Relaxed structures from a DFT study of one Zn atom on free-standing monolayer 1H-MoSe2 with one Se vacancy in the upper face

They can include metastable forms and reference structures, such as a clean host or a free molecule. Learned potentials proposed many of the starting structures, and made any amorphous part.

A slab (Mo27Se53Zn), relaxed in r2SCAN+rVV10:
81
Lattice="14.8664 8.5831 0 -14.8664 8.5831 0 0 0 17" pbc="T T F"
Se -14.847 8.571 5.808
Se -1.647 2.829 5.931
Se 1.684 2.829 5.931
Se -11.554 8.594 5.931
Se 11.592 8.594 5.931
Se -1.609 14.292 5.931
Se 1.646 14.291 5.931
Se -4.94 2.851 5.989
Se -9.894 5.711 5.981
Se -6.589 5.712 6.002
Se -3.288 5.706 5.995
Se 0.019 5.709 5.98
Se 3.325 5.706 5.995
Se 6.627 5.712 6.001
Se -8.243 8.576 5.995
Se -4.937 8.571 6.009
Se -1.634 8.57 6.001
Se 1.672 8.57 6.001
Se 4.974 8.572 6.009
Se 8.28 8.576 5.995
Se -9.889 11.434 5.989
Se -6.587 11.432 6.001
Se -3.28 11.432 5.995
Se 0.019 11.429 5.989
Se 3.317 11.432 5.995
Se 6.624 11.432 6.002
Se -4.935 14.294 5.98
Mo -1.546 0.892 7.526
Mo -13.282 9.475 7.526
Mo 0.019 15.347 7.526
Mo -3.272 3.78 7.635
Mo 0.019 3.756 7.596
Mo 3.31 3.78 7.635
Mo -11.585 6.688 7.595
Mo -8.253 6.669 7.649
Mo -1.631 6.651 7.649
Mo 1.669 6.651 7.649
Mo 8.29 6.669 7.649
Mo -9.919 9.526 7.635
Mo 9.956 9.526 7.635
Mo -4.926 12.394 7.649
Mo -1.619 12.409 7.635
Mo 1.656 12.409 7.635
Mo 4.964 12.394 7.649
Mo -3.244 15.271 7.595
Mo -6.587 3.802 7.656
Mo -4.935 6.658 7.661
Mo 4.972 6.658 7.661
Mo -6.595 9.527 7.661
Mo -3.281 9.53 7.661
Mo 0.019 9.527 7.656
Mo 3.318 9.53 7.661
Mo 6.633 9.527 7.661
Mo -8.242 12.385 7.656
Se -1.576 2.742 9.246
Se 1.614 2.742 9.246
Se -11.666 8.576 9.246
Se 11.703 8.576 9.246
Se -1.569 14.396 9.246
Se 1.606 14.397 9.246
Se -4.919 2.839 9.302
Se -9.94 5.738 9.283
Se -6.599 5.712 9.312
Se -3.272 5.682 9.307
Se 0.019 5.656 9.283
Se 3.309 5.682 9.307
Se 6.636 5.712 9.312
Se -8.272 8.575 9.307
Se -4.937 8.572 9.318
Se -1.629 8.562 9.312
Se 1.666 8.562 9.312
Se 4.974 8.572 9.318
Se 8.309 8.575 9.307
Se -9.91 11.423 9.302
Se -6.582 11.441 9.312
Se 6.619 11.441 9.312
Se -3.266 11.458 9.307
Se 0.019 11.453 9.302
Se 3.304 11.458 9.307
Se -4.889 14.321 9.283
Zn -14.845 8.571 11.192

A slab (Mo27Se53Zn), relaxed in r2SCAN+rVV10:
81
Lattice="14.8664 8.5831 0 -14.8664 8.5831 0 0 0 17" pbc="T T F"
Zn -0.006 2.084 5.362
Se -0.001 17.156 8.134
Se -1.675 2.844 8.25
Se 1.674 2.844 8.249
Se -11.574 8.602 8.247
Se 11.573 8.602 8.247
Se -4.961 2.863 8.31
Se 4.96 2.863 8.31
Se -6.609 5.723 8.322
Se -3.311 5.716 8.314
Se -0.001 5.723 8.292
Se 3.309 5.717 8.314
Se 6.608 5.723 8.322
Se -8.263 8.587 8.315
Se -4.957 8.582 8.33
Se -1.655 8.581 8.321
Se 1.653 8.581 8.32
Se 4.955 8.582 8.33
Se 8.261 8.587 8.315
Se -6.606 11.442 8.322
Se -3.299 11.442 8.316
Se -0.001 11.439 8.31
Se 3.297 11.443 8.316
Se 6.604 11.442 8.322
Se -4.955 14.303 8.3
Se -1.626 14.3 8.255
Se 1.624 14.301 8.255
Se 4.953 14.304 8.3
Mo -1.567 0.908 9.844
Mo 1.566 0.907 9.843
Mo -0.001 3.768 9.904
Mo -3.264 15.279 9.914
Mo 3.262 15.28 9.914
Mo -0.002 15.352 9.859
Mo -3.296 3.793 9.96
Mo 3.294 3.793 9.96
Mo 6.606 3.813 9.977
Mo -8.273 6.68 9.97
Mo -4.955 6.668 9.982
Mo -1.652 6.661 9.967
Mo 1.651 6.661 9.966
Mo 4.953 6.669 9.982
Mo 8.271 6.68 9.97
Mo -9.94 9.536 9.954
Mo -6.616 9.537 9.982
Mo -3.301 9.54 9.982
Mo -0.001 9.536 9.975
Mo 3.299 9.541 9.981
Mo 6.614 9.537 9.982
Mo 9.938 9.537 9.954
Mo -4.946 12.404 9.97
Mo -1.639 12.417 9.957
Mo 1.637 12.417 9.957
Mo 4.944 12.404 9.97
Mo 8.258 12.396 9.977
Se -1.593 2.758 11.563
Se 1.591 2.758 11.562
Se -6.62 5.723 11.633
Se -3.292 5.695 11.628
Se -0.001 5.664 11.596
Se 3.29 5.695 11.628
Se 6.618 5.723 11.633
Se 9.957 5.748 11.603
Se -11.687 8.587 11.561
Se -8.293 8.585 11.627
Se -4.957 8.582 11.638
Se -1.648 8.57 11.631
Se 1.647 8.57 11.631
Se 4.955 8.582 11.638
Se 8.291 8.585 11.627
Se 11.685 8.587 11.561
Se -9.928 11.432 11.624
Se 9.926 11.432 11.624
Se -6.601 11.451 11.633
Se -3.287 11.467 11.628
Se -0.001 11.46 11.624
Se 3.285 11.467 11.628
Se 6.599 11.451 11.633
Se 4.907 14.331 11.603
Se -1.594 14.402 11.569
Se 1.592 14.403 11.569

A slab (Mo27Se53Zn), relaxed in r2SCAN+rVV10:
81
Lattice="14.8664 8.5831 0 -14.8664 8.5831 0 0 0 17" pbc="T T F"
Zn 13.101 9.593 5.44
Se -14.858 8.578 8.052
Se 1.669 2.841 8.173
Se -4.964 2.865 8.225
Se -1.666 2.853 8.163
Se 4.958 2.863 8.233
Se -9.914 5.724 8.224
Se -6.611 5.725 8.243
Se -3.309 5.72 8.235
Se 0.001 5.723 8.222
Se 3.306 5.718 8.238
Se 6.605 5.724 8.244
Se -11.575 8.606 8.176
Se -8.264 8.589 8.239
Se -1.654 8.582 8.244
Se 1.652 8.582 8.244
Se 8.257 8.587 8.235
Se 11.561 8.597 8.163
Se -6.607 11.443 8.245
Se -3.3 11.443 8.238
Se -0.001 11.439 8.233
Se 3.296 11.445 8.238
Se 6.602 11.445 8.243
Se -4.957 14.303 8.221
Se -1.626 14.299 8.173
Se 1.625 14.303 8.176
Se -4.958 8.584 8.253
Se 4.952 8.583 8.252
Mo -1.574 0.907 9.749
Mo 1.567 0.908 9.776
Mo 0.002 3.768 9.836
Mo -11.605 6.699 9.838
Mo -3.264 15.278 9.835
Mo -0.003 15.355 9.776
Mo -6.609 3.814 9.896
Mo -3.294 3.791 9.874
Mo 3.291 3.793 9.879
Mo 6.605 3.814 9.899
Mo -8.273 6.681 9.893
Mo -4.955 6.669 9.904
Mo -1.652 6.662 9.891
Mo 1.65 6.664 9.893
Mo 4.952 6.67 9.904
Mo 8.27 6.681 9.89
Mo -9.939 9.538 9.88
Mo -6.616 9.538 9.905
Mo -3.301 9.542 9.905
Mo -0.001 9.537 9.899
Mo 3.297 9.543 9.905
Mo 6.612 9.539 9.903
Mo 9.935 9.539 9.873
Mo -4.947 12.404 9.892
Mo -1.64 12.418 9.879
Mo 1.636 12.42 9.879
Mo 4.943 12.406 9.893
Se -1.597 2.75 11.478
Se 1.594 2.759 11.49
Se -4.939 2.85 11.541
Se 4.937 2.852 11.546
Se -9.959 5.749 11.526
Se -3.292 5.691 11.548
Se -0.001 5.667 11.524
Se 9.957 5.75 11.523
Se -11.683 8.587 11.49
Se 8.29 8.587 11.546
Se 11.684 8.589 11.477
Se -0.002 11.463 11.546
Se -1.593 14.405 11.488
Se 1.588 14.406 11.49
Se -6.619 5.723 11.555
Se 3.29 5.695 11.551
Se 6.617 5.725 11.554
Se -8.292 8.586 11.551
Se -4.957 8.582 11.56
Se -1.649 8.572 11.555
Se 1.646 8.573 11.556
Se 4.954 8.584 11.56
Se -6.602 11.453 11.556
Se -3.287 11.469 11.55
Se 3.284 11.47 11.551
Se 6.6 11.453 11.554

A slab (Mo27Se53Zn), relaxed in r2SCAN+rVV10:
81
Lattice="14.8664 8.5831 0 -14.8664 8.5831 0 0 0 17" pbc="T T F"
Zn -11.542 6.663 5.434
Se -0.026 0.014 8.063
Se -4.982 2.875 8.239
Se -1.689 2.852 8.184
Se 1.64 2.853 8.182
Se 4.937 2.876 8.238
Se -9.927 5.73 8.221
Se -6.628 5.737 8.249
Se -3.329 5.729 8.245
Se -0.023 5.733 8.23
Se 3.283 5.728 8.245
Se 9.889 5.735 8.23
Se -11.597 8.626 8.177
Se -8.281 8.603 8.24
Se 8.24 8.6 8.245
Se 11.551 8.619 8.184
Se -3.32 11.457 8.245
Se -0.023 11.452 8.238
Se 3.275 11.452 8.24
Se 6.583 11.454 8.249
Se -1.651 14.318 8.182
Se 1.597 14.312 8.177
Se 6.585 5.736 8.251
Se -4.977 8.596 8.258
Se -1.676 8.594 8.251
Se 1.63 8.593 8.251
Se 4.933 8.594 8.258
Se -6.627 11.457 8.251
Mo -1.59 0.917 9.784
Mo 1.542 0.916 9.781
Mo -0.024 3.782 9.845
Mo -11.624 6.71 9.827
Mo 11.579 6.712 9.845
Mo -0.023 15.372 9.781
Mo -6.629 3.827 9.904
Mo -3.315 3.804 9.886
Mo 3.268 3.802 9.885
Mo 6.583 3.826 9.905
Mo -8.292 6.695 9.896
Mo -4.975 6.682 9.91
Mo -1.673 6.676 9.899
Mo 1.627 6.675 9.899
Mo 4.93 6.681 9.911
Mo 8.248 6.693 9.899
Mo -9.957 9.55 9.884
Mo 6.591 9.549 9.91
Mo -6.636 9.551 9.91
Mo -3.321 9.555 9.911
Mo -0.022 9.55 9.905
Mo 3.277 9.553 9.91
Mo 9.914 9.551 9.886
Mo -4.967 12.419 9.899
Mo -1.659 12.434 9.885
Mo 1.617 12.43 9.884
Mo 4.921 12.415 9.896
Se -1.619 2.771 11.498
Se 1.572 2.767 11.496
Se -0.023 5.681 11.533
Se -9.983 5.763 11.523
Se 9.934 5.761 11.533
Se -11.702 8.592 11.489
Se 11.657 8.598 11.497
Se -1.611 14.42 11.496
Se 1.574 14.42 11.489
Se -4.963 2.865 11.552
Se 4.916 2.862 11.551
Se -6.641 5.737 11.56
Se -3.314 5.707 11.557
Se 3.268 5.704 11.556
Se 6.595 5.735 11.562
Se -8.312 8.598 11.555
Se -4.978 8.596 11.566
Se -1.67 8.586 11.562
Se 1.625 8.585 11.561
Se 4.933 8.595 11.566
Se 8.267 8.599 11.557
Se -6.623 11.465 11.561
Se -3.307 11.483 11.556
Se -0.021 11.477 11.551
Se 3.264 11.481 11.555
Se 6.577 11.465 11.56

A slab (Mo27Se53Zn), relaxed in r2SCAN+rVV10:
81
Lattice="14.8664 8.5831 0 -14.8664 8.5831 0 0 0 17" pbc="T T F"
Se -1.673 2.872 6.812
Se 1.65 2.873 6.812
Se -11.547 8.565 6.812
Se 11.525 8.565 6.813
Se -1.68 14.271 6.812
Se 1.657 14.271 6.812
Se -0.012 17.153 6.833
Se -6.616 5.708 6.87
Se -3.319 5.714 6.866
Se -0.011 5.713 6.865
Se 3.296 5.714 6.866
Se 6.594 5.709 6.869
Se -8.264 8.57 6.866
Se -4.967 8.569 6.876
Se -1.664 8.571 6.869
Se 1.642 8.571 6.869
Se 4.944 8.569 6.876
Se 8.241 8.57 6.866
Se -9.92 11.431 6.867
Se -6.619 11.428 6.869
Se -3.318 11.424 6.866
Se -0.011 11.428 6.867
Se 3.295 11.424 6.866
Se 6.597 11.428 6.87
Se 9.898 11.431 6.868
Se -4.971 14.289 6.865
Se 4.949 14.289 6.865
Mo -13.194 9.542 8.438
Mo 13.172 9.541 8.438
Mo -0.011 15.209 8.438
Mo -3.305 3.8 8.515
Mo -0.011 3.78 8.498
Mo 3.283 3.8 8.514
Mo -8.269 6.664 8.524
Mo -4.966 6.66 8.531
Mo -1.666 6.662 8.524
Mo 1.643 6.662 8.524
Mo 4.944 6.66 8.531
Mo 8.247 6.664 8.524
Mo -9.928 9.515 8.514
Mo -6.621 9.524 8.531
Mo -3.313 9.524 8.531
Mo -0.011 9.522 8.526
Mo 3.29 9.525 8.531
Mo 6.599 9.524 8.531
Mo 9.905 9.515 8.515
Mo -8.269 12.385 8.527
Mo -4.965 12.382 8.524
Mo -1.667 12.393 8.514
Mo 1.645 12.393 8.514
Mo 4.943 12.382 8.524
Mo 8.247 12.385 8.527
Mo -3.297 15.255 8.498
Mo 3.274 15.256 8.498
Se -1.641 2.812 10.16
Se 1.619 2.812 10.159
Se -6.622 5.707 10.187
Se -3.31 5.699 10.183
Se -0.011 5.689 10.166
Se 3.288 5.699 10.183
Se 6.599 5.707 10.186
Se -11.616 8.568 10.159
Se -8.281 8.57 10.183
Se -4.967 8.569 10.188
Se -1.661 8.567 10.186
Se 1.638 8.567 10.186
Se 4.944 8.569 10.188
Se 8.258 8.569 10.183
Se 11.593 8.568 10.16
Se -9.93 11.426 10.172
Se -6.618 11.434 10.186
Se -3.31 11.439 10.183
Se -0.011 11.439 10.172
Se 3.287 11.439 10.183
Se 6.595 11.434 10.187
Se 9.908 11.426 10.173
Se -4.95 14.301 10.167
Se -1.643 14.328 10.159
Se 1.621 14.328 10.159
Se 4.928 14.301 10.167
Zn -0.011 17.152 10.188

A slab (Mo27Se53Zn), relaxed in r2SCAN+rVV10:
81
Lattice="14.8664 8.5831 0 -14.8664 8.5831 0 0 0 17" pbc="T T F"
Se -2.087 13.9 6.43
Se 0.144 0.291 6.727
Se 11.465 8.641 6.808
Se -1.692 2.959 6.872
Se 1.705 3.037 6.869
Se 9.725 5.647 6.921
Se -4.992 2.892 6.991
Se -3.337 5.755 7.033
Se -0.016 5.79 7.003
Se 3.316 5.759 7.05
Se -1.685 8.587 7.047
Se 1.66 8.587 7.046
Se 8.206 8.561 7.006
Se -3.407 11.315 7.001
Se 0.047 11.403 6.991
Se 5.023 14.256 7.045
Se -6.612 5.727 7.083
Se 6.549 5.678 7.064
Se -11.533 8.526 7.072
Se -8.302 8.577 7.119
Se -5.013 8.562 7.094
Se 4.951 8.573 7.06
Se -9.925 11.4 7.088
Se -6.679 11.387 7.082
Se 3.319 11.445 7.074
Se 6.606 11.426 7.067
Se 1.611 14.369 7.246
Zn -1.013 15.598 7.38
Mo -1.623 1.011 8.395
Mo 11.452 6.667 8.399
Mo 1.602 1.18 8.527
Mo -1.668 12.332 8.517
Mo -3.296 3.807 8.636
Mo -0.003 3.826 8.586
Mo 9.911 9.535 8.594
Mo 3.283 3.837 8.69
Mo 8.23 6.648 8.673
Mo -4.96 6.662 8.742
Mo -1.673 6.678 8.689
Mo 1.642 6.683 8.694
Mo 4.947 6.675 8.73
Mo -9.982 9.506 8.749
Mo -3.344 9.514 8.726
Mo -0.012 9.531 8.688
Mo 3.312 9.524 8.72
Mo 6.613 9.514 8.709
Mo 1.644 12.328 8.738
Mo -8.297 12.374 8.749
Mo -4.991 12.385 8.664
Mo 4.985 12.383 8.747
Mo 8.269 12.382 8.71
Mo -8.258 6.653 8.757
Mo -6.645 9.513 8.774
Mo 3.451 15.116 8.764
Mo 0.861 15.912 9.099
Se -1.344 14.563 9.805
Se 11.687 8.545 10.099
Se -1.6 2.743 10.206
Se -4.871 14.34 10.249
Se 1.574 2.891 10.314
Se -0.025 5.689 10.31
Se -11.947 8.514 10.315
Se 8.319 8.566 10.317
Se 9.957 11.393 10.307
Se -3.271 11.506 10.294
Se -0.084 11.457 10.316
Se 4.884 2.843 10.394
Se -6.584 5.687 10.398
Se -3.283 5.669 10.353
Se 3.279 5.726 10.37
Se 6.612 5.721 10.382
Se -8.329 8.568 10.424
Se -4.965 8.568 10.416
Se -1.659 8.574 10.36
Se 1.63 8.579 10.36
Se 4.966 8.576 10.384
Se 3.309 11.4 10.393
Se 6.643 11.402 10.383
Se -6.604 11.457 10.39
Se 5.045 14.246 10.461
Se 1.815 14.161 10.57

A slab (Mo27Se53Zn), relaxed in r2SCAN+rVV10:
81
Lattice="14.8664 8.5831 0 -14.8664 8.5831 0 0 0 17" pbc="T T F"
Se -2.127 13.749 6.461
Zn -1.262 15.773 6.638
Se 0.217 0.327 6.738
Se 11.489 8.644 6.873
Se -1.645 2.939 7.037
Se 9.761 5.653 7.04
Se -4.977 2.901 7.114
Se 1.748 2.923 7.149
Se -11.468 8.624 7.132
Se 8.206 8.589 7.114
Se -3.405 11.268 7.133
Se 0.036 11.378 7.102
Se 4.969 2.877 7.211
Se -9.901 5.731 7.156
Se -6.61 5.727 7.193
Se -3.304 5.735 7.179
Se 0.023 5.734 7.18
Se 3.313 5.738 7.215
Se 6.558 5.714 7.185
Se -4.974 8.536 7.215
Se -1.651 8.546 7.197
Se -8.242 8.582 7.209
Se 1.664 8.568 7.196
Se 4.932 8.592 7.194
Se -6.658 11.396 7.181
Se 3.283 11.471 7.17
Se 6.585 11.456 7.169
Se 1.547 14.409 7.154
Mo 13.298 9.474 8.493
Mo -3.325 15.209 8.501
Mo -1.67 12.335 8.64
Mo -13.194 9.494 8.719
Mo 9.93 9.532 8.7
Mo -3.291 3.783 8.769
Mo 0.024 3.774 8.772
Mo -11.562 6.712 8.782
Mo 8.251 6.681 8.777
Mo 0.005 9.533 8.829
Mo 6.605 9.546 8.82
Mo 3.291 9.564 8.847
Mo -4.979 12.374 8.77
Mo 4.936 12.422 8.827
Mo 8.257 12.387 8.819
Mo 1.593 12.457 8.771
Mo 0.184 15.728 8.797
Mo 3.33 3.83 8.87
Mo 6.611 3.818 8.863
Mo -4.953 6.643 8.868
Mo -1.641 6.644 8.851
Mo -8.265 6.67 8.853
Mo 1.657 6.671 8.867
Mo 4.951 6.694 8.868
Mo -6.604 9.518 8.876
Mo -3.315 9.481 8.862
Mo -9.891 9.553 8.859
Se -1.561 14.433 10.118
Se 11.715 8.499 10.195
Se -1.595 2.646 10.317
Se -4.854 14.345 10.329
Se 1.618 2.757 10.446
Se 8.329 8.595 10.422
Se 9.947 11.38 10.423
Se -3.266 11.485 10.414
Se -0.056 11.51 10.411
Se 1.586 14.475 10.449
Se 4.969 2.87 10.535
Se -3.28 5.641 10.493
Se 0.003 5.647 10.487
Se -6.615 5.685 10.509
Se 3.306 5.729 10.539
Se 6.647 5.751 10.498
Se -11.633 8.587 10.455
Se -8.265 8.57 10.529
Se -4.95 8.551 10.538
Se -1.631 8.563 10.509
Se 1.646 8.602 10.51
Se 4.961 8.621 10.505
Se 6.597 11.449 10.479
Se -6.576 11.459 10.502
Se 3.237 11.515 10.465
Se 4.915 14.325 10.482
